Relaxed structures: Ni(111) on LaPO4(010) (monazite structure)

The metal film is strained to fit the substrate, and the learned potential PET-MAD placed it. DFT then relaxed the substrate's upper half and the film's two nearest planes, with the rest of the film rigid.

The substrate's slab alone (24 La, 96 O and 24 P atoms), relaxed in r2SCAN+rVV10:
144
Lattice="-4.4025 -5.2095 0 16.0258 -10.4189 0 0 0 32.4606" pbc="T T F"
O 10.416 -10.893 5.5
O -1.736 -5.684 5.5
O 6.541 -5.684 5.5
O 12.808 -11.709 6.146
O 0.657 -6.499 6.146
O 8.934 -6.499 6.146
P 11.302 -11.661 6.48
P -0.849 -6.452 6.48
P 7.428 -6.452 6.48
La 9.294 -9.073 6.584
La -2.857 -3.864 6.584
La 5.42 -3.864 6.584
O 10.884 -13.147 6.654
O 7.01 -7.938 6.654
O 3.136 -2.728 6.654
O 7.369 -10.659 6.805
O 15.646 -10.659 6.805
O 3.495 -5.45 6.805
O 3.155 -8.014 6.962
O 11.432 -8.014 6.962
O -0.72 -2.805 6.962
P 7.361 -11.908 7.71
La 5.243 -9.479 7.718
La 13.52 -9.479 7.718
P 3.487 -6.699 7.71
La 1.369 -4.27 7.718
P -0.388 -1.489 7.71
O 11.225 -10.836 7.815
O -0.927 -5.627 7.815
O 7.35 -5.627 7.815
O 8.749 -12.188 8.296
O 4.874 -6.979 8.296
O 1 -1.769 8.296
O 6.303 -11.581 8.793
O 14.58 -11.581 8.793
O 2.429 -6.371 8.793
O 9.115 -9.247 8.957
O -3.036 -4.038 8.957
O 5.241 -4.038 8.957
O 10.573 -13.91 9.569
O 6.698 -8.7 9.569
O 2.824 -3.491 9.569
La 10.231 -11.283 10.035
O 4.196 -9.74 10.044
O 12.473 -9.74 10.044
La -1.92 -6.073 10.035
La 6.357 -6.073 10.035
O 0.321 -4.531 10.044
P 12.026 -13.967 10.058
P 8.152 -8.757 10.058
P 4.277 -3.548 10.058
O 12.369 -12.543 10.493
O 0.218 -7.334 10.493
O 8.495 -7.334 10.493
O 8.287 -12.54 10.982
O 4.413 -7.331 10.982
O 0.538 -2.122 10.982
O 12.132 -15.007 11.201
O 8.257 -9.797 11.201
O 4.383 -4.588 11.201
La 6.1 -11.353 11.271
La 14.377 -11.353 11.271
P 4.04 -8.787 11.26
P 12.317 -8.787 11.26
La 2.226 -6.144 11.271
P 0.166 -3.577 11.26
O 2.534 -8.741 11.612
O 10.811 -8.741 11.612
O -1.34 -3.531 11.612
O 4.926 -9.386 12.364
O 13.203 -9.386 12.364
O 1.051 -4.177 12.364
O 10.572 -11.452 12.478
O -1.58 -6.242 12.478
O 6.697 -6.242 12.478
O 12.963 -12.097 13.23
O 0.811 -6.888 13.23
O 9.088 -6.888 13.23
P 11.457 -12.051 13.581
O 7.239 -11.041 13.639
La 9.396 -9.486 13.57
P -0.694 -6.842 13.581
P 7.583 -6.842 13.581
O 3.364 -5.831 13.639
La -2.756 -4.276 13.57
La 5.521 -4.276 13.57
O -0.51 -0.622 13.639
O 11.085 -13.506 13.86
O 7.21 -8.297 13.86
O 3.336 -3.088 13.86
O 3.126 -8.293 14.348
O 11.403 -8.293 14.348
O -0.748 -3.084 14.348
P 7.344 -12.08 14.781
O 11.301 -11.097 14.797
La 5.265 -9.554 14.805
La 13.542 -9.554 14.805
P 3.469 -6.87 14.781
O -0.85 -5.888 14.797
O 7.427 -5.888 14.797
La 1.391 -4.345 14.805
P -0.405 -1.661 14.781
O 8.798 -12.137 15.27
O 4.923 -6.927 15.27
O 1.049 -1.718 15.27
O 6.382 -11.589 15.882
O 14.659 -11.589 15.882
O 2.507 -6.379 15.882
O 9.188 -9.256 16.045
O -2.963 -4.046 16.045
O 5.314 -4.046 16.045
O 10.619 -13.858 16.545
O 6.745 -8.649 16.545
O 2.87 -3.439 16.545
O 4.27 -9.998 17.022
O 12.547 -9.998 17.022
O 0.395 -4.789 17.022
P 12.008 -14.137 17.129
La 10.25 -11.358 17.121
P 8.133 -8.928 17.129
La -1.902 -6.148 17.121
La 6.375 -6.148 17.121
P 4.259 -3.718 17.129
O 12.34 -12.821 17.876
O 0.188 -7.612 17.876
O 8.465 -7.612 17.876
O 8.126 -10.176 18.035
O -4.026 -4.966 18.035
O 4.251 -4.966 18.035
O 8.485 -12.899 18.184
O 4.61 -7.689 18.184
O 0.736 -2.48 18.184
La 6.201 -11.764 18.255
La 14.478 -11.764 18.255
La 2.327 -6.554 18.255
P 4.192 -9.176 18.356
P 12.469 -9.176 18.356
P 0.318 -3.967 18.356
O 2.686 -9.128 18.691
O 10.963 -9.128 18.691
O -1.189 -3.918 18.691
O 5.076 -9.944 19.337
O 13.353 -9.944 19.337
O 1.201 -4.735 19.337

The strained film alone (92 Ni atoms), relaxed in r2SCAN+rVV10:
92
Lattice="-4.4025 -5.2095 0 16.0258 -10.4189 0 0 0 32.4606" pbc="T T F"
Ni 11.769 -13.528 21.749
Ni 9.487 -12.395 21.749
Ni 13.997 -12.169 21.749
Ni 7.205 -11.263 21.749
Ni 11.715 -11.036 21.749
Ni 4.924 -10.13 21.749
Ni 9.434 -9.904 21.749
Ni 13.943 -9.677 21.749
Ni 2.642 -8.998 21.749
Ni 7.152 -8.771 21.749
Ni 11.662 -8.545 21.749
Ni 0.36 -7.865 21.749
Ni 4.87 -7.639 21.749
Ni 9.38 -7.412 21.749
Ni -1.921 -6.733 21.749
Ni 2.588 -6.506 21.749
Ni 7.098 -6.28 21.749
Ni 0.307 -5.374 21.749
Ni 4.816 -5.147 21.749
Ni -1.975 -4.241 21.749
Ni 2.535 -4.015 21.749
Ni 0.253 -2.882 21.749
Ni 0.199 -0.391 21.749
Ni 11.01 -14.792 23.682
Ni 8.729 -13.66 23.682
Ni 13.238 -13.433 23.682
Ni 10.957 -12.301 23.682
Ni 8.675 -11.168 23.682
Ni 13.185 -10.942 23.682
Ni 6.393 -10.036 23.682
Ni 10.903 -9.809 23.682
Ni 4.111 -8.903 23.682
Ni 8.621 -8.677 23.682
Ni 1.83 -7.771 23.682
Ni 6.34 -7.544 23.682
Ni 10.849 -7.318 23.682
Ni -0.452 -6.638 23.682
Ni 4.058 -6.412 23.682
Ni 8.568 -6.185 23.682
Ni -2.734 -5.506 23.682
Ni 1.776 -5.279 23.682
Ni 6.286 -5.053 23.682
Ni -0.506 -4.147 23.682
Ni 4.004 -3.92 23.682
Ni 1.722 -2.788 23.682
Ni -0.559 -1.655 23.682
Ni 10.196 -13.565 25.624
Ni 7.914 -12.433 25.624
Ni 12.424 -12.206 25.624
Ni 5.633 -11.3 25.624
Ni 10.143 -11.074 25.624
Ni 14.652 -10.847 25.624
Ni 3.351 -10.168 25.624
Ni 7.861 -9.941 25.624
Ni 12.371 -9.715 25.624
Ni 5.579 -8.809 25.624
Ni 10.089 -8.582 25.624
Ni 3.297 -7.676 25.624
Ni 7.807 -7.45 25.624
Ni 1.016 -6.544 25.624
Ni 5.525 -6.317 25.624
Ni -1.266 -5.411 25.624
Ni 3.244 -5.185 25.624
Ni -3.548 -4.279 25.624
Ni 0.962 -4.052 25.624
Ni 5.472 -3.826 25.624
Ni -1.32 -2.92 25.624
Ni 3.19 -2.693 25.624
Ni 0.908 -1.561 25.624
Ni 11.699 -13.49 27.625
Ni 9.418 -12.357 27.625
Ni 13.927 -12.131 27.625
Ni 7.136 -11.225 27.625
Ni 11.646 -10.998 27.625
Ni 4.854 -10.092 27.625
Ni 9.364 -9.866 27.625
Ni 13.874 -9.639 27.625
Ni 2.572 -8.96 27.625
Ni 7.082 -8.733 27.625
Ni 11.592 -8.507 27.625
Ni 0.291 -7.827 27.625
Ni 4.801 -7.601 27.625
Ni 9.31 -7.374 27.625
Ni -1.991 -6.695 27.625
Ni 2.519 -6.468 27.625
Ni 7.029 -6.242 27.625
Ni 0.237 -5.336 27.625
Ni 4.747 -5.109 27.625
Ni -2.045 -4.203 27.625
Ni 2.465 -3.977 27.625
Ni 0.183 -2.844 27.625
Ni 0.13 -0.353 27.625
